Relaxed structures: amorphous SiO2/HfO2 with an oxide layer of 50% Be and 50% Sr

Each slab has the added oxide between SiO2 below and HfO2 above. Learned potentials melted, quenched and relaxed it. DFT then relaxed only its middle, for up to 12 steps.

A slab (Be4Hf24O104Si24Sr4), relaxed in r2SCAN:
160
Lattice="10.5 0 0 0 10.5 0 0 0 28" pbc="T T F"
O 5.556 5.339 5.083
O 2.915 6.08 5.11
O 3.831 10.454 5.122
O 4.749 7.971 5.204
O 6.627 9.704 5.226
O 1.243 9.675 5.357
O 7.293 3.114 5.635
Si 4.431 6.442 5.588
O 9.223 9.119 5.625
O 1.045 4.351 5.744
O 0.517 7.113 5.742
Si 5.069 9.499 5.662
Si 2.395 0.167 5.92
O 1.891 1.73 5.975
O 9.864 2.401 6.046
Si 1.555 5.878 5.999
Si 6.113 4.17 6.081
Si 0.204 8.68 6.133
Si 7.862 9.688 6.303
Si 0.844 2.901 6.48
Si 8.362 2.306 6.612
O 4.822 3.277 6.554
O 8.015 0.734 6.792
O 4.457 6.346 7.202
O 5.171 9.845 7.261
O 6.718 4.893 7.42
O 2.683 10.059 7.407
O 7.599 8.615 7.518
O 1.917 5.953 7.58
O 0.293 8.938 7.741
Si 4.509 2.993 8.133
O 8.348 3.036 8.083
O 0.941 3.118 8.093
Si 4.021 10.445 8.243
O 3.85 1.557 8.332
Si 3.371 5.82 8.265
Si 7.117 3.914 8.664
O 3.652 4.265 8.683
O 0.39 0.826 8.965
O 5.895 2.877 8.968
Si 8.297 8.15 8.988
O 9.164 6.85 9.107
Si 0.214 9.737 9.146
Si 0.686 2.329 9.472
O 3.366 6.757 9.544
O 9.164 9.47 9.595
O 4.024 9.896 9.772
O 7.669 4.415 10.066
O 7.09 8.12 10.127
O 1.417 9.252 10.14
O 9.895 2.95 10.258
O 1.913 2.531 10.503
Be 8.388 3.166 10.5
Si 2.816 9.5 10.924
Sr 6.48 10.487 10.993
Sr 9.817 5.761 11.114
Si 3.826 6.728 11.086
O 5.396 6.552 11.228
O 7.975 2.105 11.543
Si 6.725 7.399 11.599
O 3.38 8.178 11.639
Be 9.7 2.228 11.759
O 3.111 5.468 11.782
O 2.855 0.179 12.025
O 0.139 1.079 12.053
O 7.707 6.257 12.21
Hf 1.875 1.868 12.361
O 6.534 8.671 12.552
O 9.842 3.552 12.687
O 6.177 1.082 13.116
Si 7.26 2.24 13.082
O 0.967 8.152 13.126
Si 3.291 4.919 13.323
Be 7.176 5.276 13.342
O 2.905 3.341 13.384
O 6.853 3.749 13.441
O 4.731 5.336 13.923
O 1.993 5.644 14.031
O 8.521 1.746 14.06
Si 9.724 2.893 14.172
O 9.98 6.337 14.237
Si 1.014 6.966 14.158
O 0.703 2.185 14.373
Sr 6.804 9.797 14.718
O 7.318 5.878 14.797
Sr 1.081 9.967 14.844
O 9.262 3.897 15.311
Si 8.725 6.574 15.254
O 2.948 1.158 15.483
O 8.536 8.197 15.487
O 1.658 7.542 15.568
Hf 5.548 4.608 15.747
Hf 2.014 2.989 15.841
O 3.549 4.289 15.919
Hf 2.621 6.132 16.639
O 5.523 2.602 16.667
O 1.192 4.795 16.694
O 5.415 9.899 16.734
O 9.218 6.215 16.788
O 4.79 6.208 16.854
O 0.257 2.501 16.951
Hf 4.143 0.94 17.072
O 0.251 9.387 17.058
Hf 9.445 4.162 17.283
O 6.944 4.751 17.341
Hf 9.077 8.308 17.509
O 2.793 2.47 17.782
O 8.02 9.941 17.816
O 2.966 10.172 18.064
O 8.332 2.821 18.267
O 2.162 7.016 18.352
O 7.382 7.565 18.387
Hf 6.426 2.849 18.508
Hf 6.255 9.469 18.543
Hf 5.944 6.181 18.562
Hf 1.08 2.466 18.733
Hf 1.349 9.385 18.668
O 5.447 0.942 18.951
O 0.061 4.287 19.092
O 0.363 0.68 19.172
O 5.222 4.341 19.204
Be 1.03 6.52 19.249
O 10.4 7.706 19.151
O 5.013 7.897 19.169
O 1.15 2.572 20.789
O 6.4 2.572 20.787
O 1.152 6.072 20.791
O 6.401 6.073 20.788
O 1.154 9.566 20.793
O 6.402 9.569 20.789
O 3.874 2.58 20.983
O 9.123 2.571 20.981
O 3.872 6.082 20.984
O 9.124 6.075 20.985
O 3.874 9.577 20.984
O 9.126 9.571 20.984
Hf 4.989 0.828 21.27
Hf 10.239 0.822 21.271
Hf 4.989 4.33 21.27
Hf 10.239 4.323 21.271
Hf 4.991 7.829 21.273
Hf 10.243 7.823 21.276
Hf 2.403 2.578 22.373
Hf 7.651 2.571 22.371
Hf 2.403 6.078 22.377
Hf 7.654 6.072 22.374
Hf 2.406 9.576 22.378
Hf 7.655 9.571 22.374
O 1.108 0.828 22.746
O 6.356 0.826 22.745
O 1.107 4.328 22.746
O 6.357 4.326 22.745
O 6.362 7.823 22.747
O 3.55 0.829 22.795
O 8.799 0.822 22.796
O 3.55 4.33 22.797
O 8.799 4.32 22.794
O 1.112 7.823 22.752
O 3.555 7.83 22.803
O 8.804 7.823 22.802

A slab (Be4Hf24O104Si24Sr4), relaxed in r2SCAN:
160
Lattice="10.5 0 0 0 10.5 0 0 0 28" pbc="T T F"
O 7.792 6.409 5.126
O 9.318 0.576 5.239
O 5.131 6.697 5.234
O 4.4 3.028 5.316
O 6.5 4.325 5.278
O 0.735 9.336 5.263
O 9.634 3.344 5.409
O 1.735 3.892 5.501
O 2.828 7.731 5.523
O 7.236 1.981 5.564
O 10.344 5.91 5.617
Si 6.416 5.857 5.7
Si 8.843 1.992 5.899
Si 5.953 2.95 5.88
O 9.013 8.357 5.879
Si 0.259 4.372 6.02
Si 9.833 9.723 5.975
Si 9.035 6.769 6.081
Si 2.049 9.017 6.12
Si 3.193 3.701 6.229
O 2.794 10.474 6.228
Si 3.943 6.858 6.336
O 3.531 5.275 6.71
O 6.294 5.914 7.33
O 3.059 2.506 7.351
O 9.304 1.963 7.468
O 5.747 2.725 7.469
Si 2.815 0.906 7.581
O 0.318 4.396 7.647
O 4.352 7.884 7.572
O 1.593 8.544 7.603
O 9.842 10.011 7.575
O 8.743 6.346 7.654
Si 10.226 0.905 8.302
O 1.346 0.961 8.271
Si 7.461 5.685 8.431
O 3.918 0.04 8.466
O 7.516 4.09 8.748
Si 4.219 8.93 8.844
Si 6.29 3.047 8.917
O 1.209 6.489 9.008
Si 0.523 5.029 9.132
Si 1.488 8.052 9.128
O 5.042 3.785 9.65
O 7.086 6.589 9.694
O 2.949 8.418 9.748
O 5.59 8.881 9.691
O 6.88 1.844 9.827
O 1.68 4.053 9.801
O 9.746 0.698 9.868
O 8.158 9.008 9.948
O 0.303 8.71 10.041
O 9.817 5.053 10.188
Si 6.868 8.062 10.407
Si 9.521 9.654 10.523
Be 6.117 1.023 10.857
O 4.639 1.69 11.143
Sr 8.839 3.021 11.132
Si 4.788 3.356 11.171
Si 1.908 4.285 11.376
O 3.383 3.774 11.824
O 1.885 5.842 11.789
O 6.722 7.849 11.947
O 9.475 9.62 12.114
O 0.873 3.344 12.204
O 5.926 3.841 12.175
O 6.295 0.451 12.281
Sr 10.354 7.049 12.298
Si 4.794 0.962 12.701
O 3.689 10.281 12.719
O 1.258 9.122 13.049
O 9.526 1.956 13.204
Be 2.551 6.031 13.211
Be 10.332 9.691 13.433
Si 0.524 2.38 13.526
O 4.025 5.938 13.508
O 1.596 1.155 13.647
Sr 5.143 8.145 13.721
Si 2.318 10.163 13.683
O 4.681 2.053 13.835
Hf 4.81 4.142 13.971
O 1.358 5.88 14.206
Sr 7.869 0.77 14.598
O 0.63 3.369 14.824
O 9.85 9.718 14.86
O 2.952 9.588 15.018
O 6.297 4.423 15.095
O 6.443 9.439 15.093
Si 1.54 4.66 15.233
O 3.107 4.1 15.268
O 7.893 2.392 16.661
O 1.202 0.268 16.808
O 1.412 5.029 16.802
O 8.371 7.912 16.806
O 4.572 7.998 16.793
O 1.193 8.093 16.883
Hf 9.985 9.41 16.866
O 8.182 10.418 16.918
O 4.736 2.745 16.994
Hf 6.57 3.805 17.002
Hf 6.423 9.284 16.993
O 4.704 10.496 16.972
Hf 2.904 9.481 17.057
Hf 3.338 4.213 17.415
O 5.109 5.246 17.566
O 8.009 4.958 17.819
Be 9.39 4.335 18.324
Hf 8.159 1.357 18.397
Hf 1.208 6.774 18.399
Hf 8.401 6.867 18.441
Hf 4.764 1.334 18.461
Hf 1.136 1.387 18.488
Hf 4.585 6.951 18.458
O 9.955 0.316 18.62
O 6.464 0.217 18.702
O 2.89 0.366 18.683
O 10.109 5.623 18.677
O 2.929 5.703 18.71
O 2.746 2.908 18.792
O 9.875 2.931 18.779
O 6.48 7.82 18.785
O 6.475 2.811 18.917
O 9.994 8.139 18.881
O 2.928 8.206 18.868
O 1.193 1.71 20.565
O 4.69 1.712 20.565
O 8.191 1.712 20.566
O 1.193 6.962 20.557
O 4.694 6.963 20.556
O 8.195 6.963 20.558
O 1.193 4.237 20.755
O 4.69 4.237 20.752
O 8.192 4.239 20.754
O 1.193 9.489 20.754
O 4.698 9.491 20.753
O 8.196 9.492 20.751
Hf 2.941 3.12 21.047
Hf 6.441 3.123 21.044
Hf 9.941 3.123 21.046
Hf 2.945 8.374 21.037
Hf 6.446 8.374 21.038
Hf 9.943 8.374 21.04
Hf 1.194 0.458 22.148
Hf 4.696 0.458 22.147
Hf 8.195 0.458 22.148
Hf 1.194 5.71 22.142
Hf 4.692 5.71 22.14
Hf 8.193 5.711 22.142
O 2.941 1.751 22.523
O 6.438 1.755 22.52
O 9.945 1.753 22.52
O 2.942 7.003 22.509
O 6.443 7.006 22.512
O 9.946 7.004 22.514
O 2.943 4.561 22.572
O 6.441 4.565 22.566
O 9.942 4.563 22.569
O 2.946 9.809 22.567
O 6.448 9.811 22.569
O 9.941 9.809 22.572

A slab (Be4Hf24O104Si24Sr4), relaxed in r2SCAN:
160
Lattice="10.5 0 0 0 10.5 0 0 0 28" pbc="T T F"
O 3.676 7.601 5.055
O 3.082 10.198 5.189
O 2.661 4.949 5.346
O 5.307 5.463 5.27
O 2.122 2.226 5.352
O 0.123 4.007 5.547
O 5.762 9.239 5.562
Si 3.829 6.07 5.652
Si 4.127 9.036 5.734
O 0.396 0.261 5.78
O 7.866 4.524 5.804
O 7.292 7.121 5.795
Si 1.979 0.696 5.928
O 8.884 2.026 5.905
Si 1.704 3.715 5.908
O 8.358 9.813 5.859
Si 9.169 3.607 6.229
Si 6.698 5.622 6.151
Si 7.172 8.71 6.228
Si 9.377 0.523 6.357
O 3.804 6.419 7.235
O 4.008 9.13 7.351
O 2.336 0.606 7.522
O 1.901 3.538 7.511
O 6.119 5.39 7.703
O 9.402 3.874 7.814
O 7.287 8.563 7.862
O 9.405 0.626 7.984
O 8.967 6.445 8.098
Si 3.455 10.267 8.346
Si 4.685 5.792 8.426
Si 9.754 5.168 8.719
O 0.86 5.498 8.771
Si 8.414 7.812 8.772
O 4.608 0.813 8.869
Si 2.04 4.377 8.873
O 3.626 4.665 9.066
O 9.695 8.788 9.054
Si 9.633 10.374 9.365
O 5.039 6.689 9.655
O 2.829 9.56 9.655
O 0.452 0.434 10.133
O 9.241 4.799 10.181
O 7.704 7.583 10.222
O 1.661 3.675 10.293
Si 4.774 1.09 10.446
O 8.45 0.151 10.468
O 6.138 1.917 10.73
O 3.503 1.988 10.847
Si 3.237 9.323 11.226
O 4.638 10.246 11.365
Si 2.359 2.892 11.488
Si 0.826 0.501 11.695
Sr 4.271 5.969 11.656
Si 9.07 4.704 11.777
Si 7.657 7.46 11.824
O 3.247 7.892 11.787
O 7.819 3.61 11.993
Si 6.83 2.377 12.113
O 2.055 10.088 12.121
Si 8.509 10.398 12.066
O 1.263 1.969 12.234
O 8.506 6.168 12.233
O 8.197 8.879 12.444
O 10.023 0.178 12.629
O 3.172 3.724 12.646
O 10.331 4.266 12.589
O 6.236 7.281 12.633
O 7.505 0.998 12.777
O 5.624 2.756 13.133
Si 4.162 3.053 13.792
Be 0.128 4.685 14.084
O 1.442 5.7 14.163
Si 5.955 7.22 14.292
O 4.345 7.029 14.417
O 3.691 1.702 14.479
O 9.255 5.322 14.729
Be 7.847 4.807 14.796
O 6.576 5.776 14.775
Sr 1.428 1.236 14.886
O 4.33 4.24 14.896
Sr 5.96 0.575 14.983
O 6.61 8.491 15.048
O 0.498 3.362 15.136
Hf 2.873 5.902 15.29
O 7.122 3.54 15.424
Be 5.833 4.548 15.531
Be 9.423 5.915 16.12
O 2.414 7.335 16.669
O 8.754 7.228 16.761
Sr 0.262 8.549 16.811
O 0.312 5.825 16.915
O 2.352 10.019 16.914
O 8.591 9.984 16.877
Hf 0.277 3.697 17.032
O 2.469 4.673 16.954
O 5.501 2.063 17.053
O 5.507 4.614 17.122
O 5.423 7.315 17.145
O 5.432 9.871 17.055
O 8.796 4.69 17.197
Hf 7.19 8.446 17.199
O 1.803 2.227 17.407
O 9.325 2.229 17.505
Hf 7.341 3.286 17.503
Hf 3.83 8.533 17.484
Hf 3.832 3.255 17.573
Hf 8.862 0.543 18.551
Hf 2.12 0.6 18.594
Hf 5.532 0.665 18.64
Hf 1.856 6.039 18.572
Hf 5.53 5.963 18.689
Hf 9.149 6.101 18.665
O 7.311 7.071 18.811
O 3.806 1.785 18.943
O 7.226 1.767 18.873
O 3.651 7.071 18.915
O 0.255 10.278 18.901
O 0.303 7.289 18.953
O 7.194 9.729 19.035
O 0.352 4.543 19.096
O 3.848 4.497 19.123
O 7.138 4.513 19.131
O 3.753 9.776 19.108
O 5.503 0.451 20.748
O 2.003 0.448 20.753
O 8.994 0.45 20.75
O 2.005 5.699 20.758
O 5.508 5.702 20.76
O 8.997 5.701 20.762
O 2.008 3.171 20.947
O 9.003 3.174 20.95
O 2.007 8.421 20.949
O 9.005 8.42 20.949
O 5.505 3.174 20.952
O 5.509 8.42 20.953
Hf 0.256 4.287 21.239
Hf 3.756 4.287 21.24
Hf 7.254 4.29 21.243
Hf 0.255 9.535 21.235
Hf 3.759 9.534 21.233
Hf 7.256 9.536 21.233
Hf 2.006 1.698 22.337
Hf 5.504 1.696 22.336
Hf 9.002 1.7 22.336
Hf 5.508 6.949 22.346
Hf 2.007 6.95 22.341
Hf 9.005 6.951 22.345
O 0.248 0.403 22.706
O 3.758 0.4 22.706
O 7.251 0.403 22.708
O 0.257 5.653 22.713
O 3.756 5.653 22.715
O 7.253 5.653 22.724
O 0.257 2.844 22.759
O 3.753 2.843 22.766
O 7.254 2.845 22.766
O 0.256 8.096 22.764
O 3.757 8.095 22.764
O 7.259 8.098 22.768

A slab (Be4Hf24O104Si24Sr4), relaxed in r2SCAN:
160
Lattice="10.5 0 0 0 10.5 0 0 0 28" pbc="T T F"
O 2.317 4.683 5.016
O 4.77 3.497 5.209
O 10.159 4.002 5.178
O 4.715 6.122 5.286
O 7.372 3.883 5.568
Si 3.841 4.795 5.608
O 1.594 2.268 5.789
Si 1.159 3.825 5.804
O 6.919 7.622 5.82
O 6.469 1.469 6.041
Si 6.066 3.047 6.092
Si 8.874 3.632 6.13
O 2.811 0.039 6.162
O 8.157 9.908 6.162
Si 5.41 7.195 6.296
O 8.982 2.022 6.423
O 4.389 8.449 6.364
O 9.612 7.793 6.576
Si 7.846 0.887 6.719
Si 8.081 8.376 6.704
Si 2.26 1.358 6.938
Si 3.17 9.232 7.055
O 3.602 4.779 7.207
O 1.856 8.238 7.222
O 1.033 4.197 7.391
O 8.996 4.578 7.452
O 5.712 3.369 7.664
Si 0.318 7.854 7.697
O 3.384 2.216 7.75
O 5.585 6.609 7.811
O 1.217 0.791 8.041
Si 4.162 3.597 8.149
O 7.768 0.681 8.304
Si 10.361 4.846 8.305
O 7.567 8.204 8.263
O 3.718 9.927 8.431
O 0.245 6.421 8.471
O 10.392 9.069 8.673
Si 6.526 7.224 8.965
Si 0.43 0.037 9.214
O 7.849 2.965 9.357
O 9.855 1.166 9.594
O 7.372 5.974 9.584
Si 8.268 1.425 9.672
O 4.301 3.965 9.69
Si 4.217 9.057 9.733
O 9.593 4.682 9.849
O 5.671 8.292 9.835
O 3.221 7.766 9.901
Si 7.876 4.451 9.979
O 1.265 10.222 10.551
O 4.157 10.085 10.956
Si 5.015 4.302 11.13
O 7.876 1.038 11.194
O 6.705 4.203 11.178
O 4.734 5.924 11.292
Si 3.395 6.874 11.264
Sr 10.033 7.18 11.298
O 1.976 2.069 11.64
O 2.031 6.153 11.608
O 8.848 9.114 11.633
Si 1.283 0.666 11.917
O 4.336 3.406 12.237
Si 8.737 0.039 12.297
O 10.264 0.711 12.507
Be 2.852 2.964 12.52
O 3.746 7.984 12.451
Si 3.792 9.637 12.475
O 2.342 10.298 12.896
Be 1.914 6.454 13.187
O 8.494 6.445 13.286
O 0.743 7.378 13.425
O 4.886 10.106 13.498
O 7.93 0.19 13.715
Sr 6.088 7.058 13.69
O 2.323 3.077 13.988
Sr 7.191 3.195 14.1
O 2.823 5.664 14.107
Be 6.257 10.478 14.294
Hf 9.783 6.943 14.613
Si 2.059 4.446 14.809
O 6.099 5.083 14.874
Sr 3.426 1.049 14.982
O 5.923 1.405 14.977
O 0.482 5.007 14.997
O 6.662 9.04 15.061
Be 8.18 9.734 15.24
O 9.579 8.871 15.336
O 2.344 4.084 16.411
O 7.701 0.095 16.65
O 4.705 7.003 16.611
O 2.288 10.036 16.55
O 4.833 3.347 16.74
O 7.415 3.36 16.657
O 9.816 6.672 16.665
Hf 5.904 5.189 16.81
O 7.221 6.907 16.772
O 1.787 7.009 16.848
O 4.914 10.38 16.834
Hf 5.995 1.667 17.022
Hf 5.946 8.589 17
Hf 0.696 8.817 16.951
O 10.353 3.138 17.116
O 10.423 0.338 17.179
Hf 0.621 5.187 17.157
Si 0.294 1.759 17.859
Hf 3.389 3.506 18.211
Hf 3.289 6.944 18.219
Hf 8.489 3.466 18.348
Hf 8.509 6.89 18.284
O 9.682 8.641 18.34
Hf 3.367 10.306 18.262
O 4.304 1.665 18.446
O 4.415 5.225 18.401
Hf 8.636 10.407 18.368
O 1.768 1.806 18.534
O 4.434 8.61 18.547
O 9.65 5.149 18.586
O 7.136 1.671 18.741
O 1.899 5.135 18.747
O 7.13 5.124 18.682
O 7.166 8.739 18.688
O 1.848 8.773 18.745
O 9.62 1.727 18.987
O 2.992 3.443 20.401
O 8.243 3.44 20.404
O 8.24 6.939 20.403
O 2.988 6.95 20.399
O 2.994 10.441 20.397
O 8.246 10.434 20.405
O 0.467 3.443 20.593
O 5.72 3.441 20.598
O 0.464 6.943 20.592
O 5.715 6.941 20.595
O 0.469 10.442 20.592
O 5.72 10.441 20.597
Hf 1.585 1.692 20.882
Hf 6.835 1.69 20.89
Hf 1.581 5.195 20.883
Hf 6.832 5.193 20.889
Hf 1.584 8.693 20.881
Hf 6.833 8.691 20.888
Hf 4.248 3.44 21.985
Hf 9.5 3.44 21.985
Hf 4.245 6.942 21.983
Hf 9.498 6.941 21.985
Hf 4.247 10.44 21.982
Hf 9.502 10.438 21.984
O 0.149 1.69 22.405
O 2.956 1.693 22.354
O 5.396 1.69 22.411
O 8.209 1.693 22.36
O 0.146 5.192 22.408
O 2.952 5.197 22.354
O 5.393 5.192 22.411
O 8.206 5.193 22.359
O 0.148 8.691 22.408
O 2.955 8.697 22.355
O 5.396 8.689 22.41
O 8.206 8.69 22.361

A slab (Be4Hf24O104Si24Sr4), relaxed in r2SCAN:
160
Lattice="10.5 0 0 0 10.5 0 0 0 29" pbc="T T F"
O 1.498 8.148 5.472
O 4.139 8.991 5.602
O 9.318 9.075 5.574
O 6.758 9.815 5.841
O 3.448 6.298 5.892
Si 2.994 7.885 6.075
Si 0.307 8.926 6.263
O 0.81 10.486 6.366
Si 5.265 9.789 6.528
Si 8.231 9.89 6.5
O 5.073 0.924 6.702
O 8.931 0.849 6.891
O 4.364 3.748 6.933
O 0.397 2.699 7.144
Si 3.603 5.219 7.153
Si 0.012 1.104 7.255
Si 4.455 2.186 7.539
O 2.082 4.79 7.583
O 2.952 1.601 7.738
O 2.825 8.132 7.683
O 10.45 8.149 7.681
O 5.263 8.869 7.905
O 8.076 9.159 7.933
Si 1.056 3.74 8.253
O 4.382 6.175 8.26
O 8.307 6.559 8.352
Si 4.171 7.804 8.541
Si 9.045 8.014 8.511
O 0.596 0.721 8.753
O 5.297 2.321 8.938
Si 2.056 1.378 9.071
O 6.665 4.502 9.053
O 10.365 4.466 9.059
O 1.791 2.941 9.456
Si 7.498 5.798 9.553
Si 5.896 3.399 9.968
O 4.275 8.098 10.13
O 9.195 8.371 10.066
O 6.449 6.741 10.289
O 2.703 0.83 10.489
O 8.52 0.394 10.593
Si 9.803 4.321 10.555
O 8.563 5.34 10.691
O 4.762 4.207 10.787
O 6.678 9.203 10.905
O 6.789 2.508 10.962
O 9.317 2.843 10.958
Si 5.665 7.946 10.996
Si 8.298 9.347 11.034
Si 8.162 1.752 11.408
O 0.417 4.673 11.656
Si 2.458 1.444 11.998
Si 4.012 4.243 12.22
O 2.868 5.407 12.237
O 0.835 1.457 12.329
O 3.244 2.797 12.317
O 5.357 7.67 12.527
O 8.859 8.884 12.47
Si 1.296 5.653 12.629
O 0.663 7.128 12.594
Be 10.362 8.455 12.647
O 8.203 1.479 12.971
O 2.7 0.465 13.351
O 5.117 4.4 13.384
Sr 9.717 3.244 13.63
O 0.505 9.473 13.607
Si 1.01 0.467 13.683
O 1.01 5.015 14.096
Si 5.387 7.675 14.153
O 7.707 4.371 14.542
O 3.875 7.229 14.538
Si 6.129 4.767 14.649
O 6.248 6.409 14.692
Sr 8.057 10.127 14.677
O 5.745 9.105 14.805
O 0.446 1.26 14.939
Sr 0.351 7.357 15.285
Be 1.819 4.643 15.384
Sr 3.892 0.208 15.623
O 5.614 3.948 15.935
O 1.813 3.264 15.995
O 9.513 3.295 16.039
Be 8.249 4.204 15.993
Si 3.315 7.124 16.041
O 9.147 8.652 16.042
Be 0.447 2.397 16.116
O 2.319 5.887 16.104
O 2.426 8.519 16.132
O 4.303 7.165 17.343
O 4.021 1.945 17.535
O 7.867 4.753 17.46
O 0.426 2.023 17.696
O 7.448 2.229 17.799
O 0.419 7.391 17.781
O 7.376 7.402 17.813
O 7.303 9.947 17.786
Hf 5.622 3.274 17.898
O 3.899 4.488 17.938
O 3.971 9.747 17.882
O 0.458 9.895 17.878
O 0.481 4.567 17.994
Hf 9.118 8.589 18.002
Hf 2.212 3.351 18.065
Hf 9.266 3.302 18.174
Hf 5.764 8.56 18.219
Hf 2.026 8.69 18.169
Hf 7.506 5.95 19.242
Hf 3.969 0.737 19.325
Hf 7.431 0.788 19.321
Hf 3.989 5.896 19.341
Hf 0.466 6.011 19.343
Hf 0.424 0.739 19.356
O 2.343 7.115 19.395
O 2.237 1.875 19.473
O 5.638 1.865 19.513
O 9.192 7.089 19.528
O 9.22 1.871 19.621
O 5.846 4.566 19.581
O 5.64 7.115 19.607
O 9.161 9.871 19.739
O 2.23 4.619 19.821
O 9.135 4.593 19.795
O 5.713 9.84 19.815
O 2.194 9.882 19.817
O 3.948 0.491 21.448
O 0.465 5.748 21.448
O 0.464 0.499 21.453
O 7.468 0.493 21.453
O 3.965 5.744 21.451
O 7.446 5.747 21.453
O 3.958 3.215 21.634
O 7.453 3.221 21.64
O 0.464 8.471 21.64
O 3.962 8.467 21.642
O 0.459 3.225 21.651
O 7.465 8.471 21.65
Hf 2.211 4.338 21.932
Hf 5.703 4.34 21.936
Hf 9.206 4.336 21.933
Hf 2.212 9.589 21.934
Hf 5.711 9.582 21.932
Hf 9.215 9.59 21.939
Hf 0.46 1.752 23.037
Hf 3.955 1.751 23.029
Hf 7.456 1.754 23.031
Hf 0.463 7.004 23.031
Hf 3.961 7.001 23.035
Hf 7.46 7 23.037
O 2.207 0.46 23.409
O 5.706 0.46 23.395
O 9.213 0.462 23.411
O 2.213 5.711 23.403
O 5.706 5.708 23.414
O 9.209 5.711 23.399
O 2.213 2.903 23.46
O 5.703 2.901 23.46
O 9.202 2.901 23.459
O 2.211 8.153 23.461
O 5.71 8.15 23.462
O 9.216 8.151 23.463

A slab (Be4Hf24O104Si24Sr4), relaxed in r2SCAN:
160
Lattice="10.5 0 0 0 10.5 0 0 0 28" pbc="T T F"
O 9.98 6.447 5.054
O 8.835 9.25 5.075
O 1.002 4.284 5.4
O 8.344 1.584 5.481
Si 9.176 7.733 5.692
O 3.7 4.014 5.818
O 8.813 4.104 5.796
O 5.351 8.254 5.848
O 4.013 0.08 5.856
O 2.123 1.965 5.921
Si 10.143 5.045 5.894
O 7.734 7.048 5.885
Si 8.335 0.041 6.004
O 6.27 3.27 6.066
Si 2.203 3.553 6.226
Si 7.845 2.907 6.317
O 1.362 9.98 6.28
O 6.756 10.362 6.343
O 5.545 5.747 6.436
Si 2.582 0.539 6.508
Si 5.262 9.753 6.472
Si 5.084 4.227 6.634
Si 6.294 7.138 6.566
O 10.095 8.07 6.989
O 9.394 0.018 7.259
Si 0.196 9.522 7.345
O 10.331 5.324 7.497
O 1.98 3.914 7.814
O 7.871 2.614 7.932
O 2.798 0.661 8.107
O 6.611 7.559 8.113
O 4.989 9.603 8.059
O 4.756 4.007 8.204
Si 0.583 4.335 8.543
O 10.26 2.956 8.716
O 0.914 9.46 8.793
Si 5.949 8.753 9.076
Si 8.842 2.461 9.191
Si 2.245 10.237 9.347
Si 4.285 3.912 9.736
O 6.919 9.941 9.667
O 8.903 1.019 9.905
O 3.427 2.561 9.973
O 0.682 4.967 10.056
O 3.235 9.31 10.135
O 8.29 3.448 10.358
O 3.596 5.199 10.362
O 5.643 7.912 10.419
O 1.631 0.77 10.495
O 5.68 3.496 10.455
Si 7.753 0.271 10.744
Si 2.621 1.865 11.169
Si 6.975 3.141 11.238
O 6.974 1.499 11.646
Si 1.017 4.476 11.567
O 1.643 3.032 11.772
Be 3.489 5.742 11.837
O 0.041 8.381 11.888
O 8.276 9.811 11.92
Si 5.279 7.893 11.995
Sr 8.882 6.603 12.125
O 3.819 7.298 12.27
Sr 2.35 9.33 12.31
O 3.404 1.233 12.415
O 7.077 4.257 12.415
O 10.084 4.396 12.419
O 1.905 5.52 12.46
O 6.329 6.705 12.599
O 4.382 4.755 12.789
O 5.572 9.292 12.766
Si 9.646 9.363 12.766
Si 5.865 5.186 13.048
O 10.347 0.183 13.301
Hf 6.238 0.376 13.861
O 9.005 8.373 13.916
Si 10.118 3.974 14.04
Be 1.834 5.381 14.021
Be 0.453 1.076 14.345
O 0.434 2.641 14.325
O 6.465 2.376 14.367
Sr 3.145 2.485 14.429
O 8.622 3.99 14.61
O 6.181 4.996 14.647
O 0.354 5.313 14.635
Si 7.093 3.674 15.049
O 4.734 0.4 15.08
O 7.596 10.262 15.138
O 2.669 4.937 15.199
Be 8.654 9.08 15.201
O 1.484 0.471 15.299
Sr 4.614 5.717 16.603
O 9.252 9.082 16.611
O 7.124 3.893 16.661
Hf 1.216 5.527 16.665
O 2.525 7.084 16.841
O 3.134 1.857 16.963
O 9.969 6.636 17.01
Hf 4.78 0.455 17.081
O 6.543 1.494 17.08
O 6.848 6.642 17.055
Hf 1.466 0.478 17.229
O 9.917 1.171 17.199
O 10.151 4.114 17.222
Hf 8.08 0.087 17.366
Hf 8.422 5.397 17.484
O 6.109 9.474 17.457
O 3.242 9.8 17.644
O 2.231 4.488 17.971
O 4.912 4.036 18.377
Hf 9.912 8.098 18.448
O 0.961 9.361 18.382
Hf 2.717 8.049 18.538
Hf 9.867 2.674 18.563
Hf 6.527 2.877 18.554
Hf 3.208 2.99 18.645
Hf 6.575 7.908 18.568
O 1.285 1.824 18.945
O 8.213 4.016 18.939
O 4.653 7.207 18.903
O 8.228 9.255 18.888
O 4.797 1.499 19.038
O 8.191 1.48 19.043
O 8.315 6.704 19.089
O 1.12 6.876 19.097
O 2.968 2.734 20.702
O 6.472 2.739 20.704
O 9.969 2.735 20.699
O 2.983 7.988 20.709
O 6.478 7.989 20.714
O 9.974 7.985 20.711
O 2.974 0.212 20.899
O 6.474 0.215 20.906
O 9.974 0.211 20.893
O 2.974 5.465 20.897
O 6.474 5.465 20.904
O 9.974 5.464 20.897
Hf 1.223 1.329 21.183
Hf 4.723 1.33 21.19
Hf 8.225 1.33 21.187
Hf 1.225 6.58 21.192
Hf 4.726 6.582 21.196
Hf 8.226 6.584 21.197
Hf 2.97 3.994 22.283
Hf 6.472 3.995 22.288
Hf 9.972 3.994 22.282
Hf 2.975 9.246 22.291
Hf 6.476 9.247 22.295
Hf 9.976 9.248 22.289
O 1.221 2.705 22.652
O 4.721 2.704 22.657
O 8.223 2.706 22.656
O 1.223 5.144 22.713
O 4.72 5.144 22.719
O 8.225 5.145 22.717
O 1.228 7.956 22.661
O 4.726 7.958 22.666
O 8.226 7.957 22.669
O 1.222 10.398 22.715
O 4.722 10.397 22.719
O 8.229 10.399 22.716
